Relaxed crystal structures

Lu7Te (Cmcm), relaxed in r2SCAN+rVV10:
{"group": "Cmcm", "cell": {"a": 3.719, "b": 12.099, "c": 19.646}, "sites": [["Lu", "4c", 0, 0.0639, 0.25], ["Lu", "8f", 0, 0.1434, 0.012], ["Lu", "8f", 0, 0.2537, 0.6444], ["Lu", "8f", 0, 0.4819, 0.1084], ["Te", "4c", 0, 0.352, 0.25]]}

Lu8Te (P-62m), relaxed in r2SCAN+rVV10:
{"group": "P-62m", "cell": {"a": 8.898, "c": 3.666}, "sites": [["Lu", "3f", 0.2775, 0, 0], ["Lu", "3g", 0.613, 0, 0.5], ["Lu", "2c", "1/3", "2/3", 0], ["Te", "1b", 0, 0, 0.5]]}

Lu7Ru2Te2 (Imm2), relaxed in r2SCAN+rVV10:
{"group": "Imm2", "cell": {"a": 15.366, "b": 3.88, "c": 9.007}, "sites": [["Lu", "4c", 0.1353, 0, 0.5], ["Lu", "4c", 0.316, 0, 0.7139], ["Lu", "4c", 0.3487, 0, 0.3435], ["Lu", "2a", 0, 0, 0.0859], ["Ru", "4c", 0.2368, 0, 0.0208], ["Te", "2b", 0, 0.5, 0.3506], ["Te", "2a", 0, 0, 0.747]]}

Lu4RuTe2 (I4/mcm), relaxed in r2SCAN+rVV10:
{"group": "I4/mcm", "cell": {"a": 11.343, "c": 5.906}, "sites": [["Lu", "16k", 0.0771, 0.1928, 0], ["Te", "8h", 0.1499, 0.6499, 0], ["Ru", "4a", 0, 0, 0.25]]}

Lu4ReTe2 (I4/mcm), relaxed in r2SCAN+rVV10:
{"group": "I4/mcm", "cell": {"a": 11.432, "c": 5.774}, "sites": [["Lu", "16k", 0.0786, 0.1957, 0], ["Te", "8h", 0.1497, 0.6497, 0], ["Re", "4a", 0, 0, 0.25]]}

Lu4TcTe2 (I4/mcm), relaxed in r2SCAN+rVV10:
{"group": "I4/mcm", "cell": {"a": 11.385, "c": 5.881}, "sites": [["Lu", "16k", 0.0774, 0.1929, 0], ["Te", "8h", 0.1497, 0.6497, 0], ["Tc", "4a", 0, 0, 0.25]]}

Lu4ReTe2 (I4/mcm), relaxed in PBEsol:
{"group": "I4/mcm", "cell": {"a": 11.373, "c": 5.693}, "sites": [["Lu", "16k", 0.0794, 0.1973, 0], ["Te", "8h", 0.1493, 0.6493, 0], ["Re", "4a", 0, 0, 0.25]]}

Lu4ReTe2 (R-3m), relaxed in r2SCAN+rVV10:
{"group": "R-3m", "cell": {"a": 3.783, "c": 44.092}, "sites": [["Re", "3a", 0, 0, 0], ["Lu", "6c", 0, 0, 0.3746], ["Te", "6c", 0, 0, 0.243], ["Lu", "6c", 0, 0, 0.1364]]}

Lu4ReTe2 (P4/mmm), relaxed in r2SCAN+rVV10:
{"group": "P4/mmm", "cell": {"a": 6.92, "c": 3.681}, "sites": [["Lu", "4j", 0.2407, 0.2407, 0], ["Re", "1b", 0, 0, 0.5], ["Te", "2e", 0, 0.5, 0.5]]}
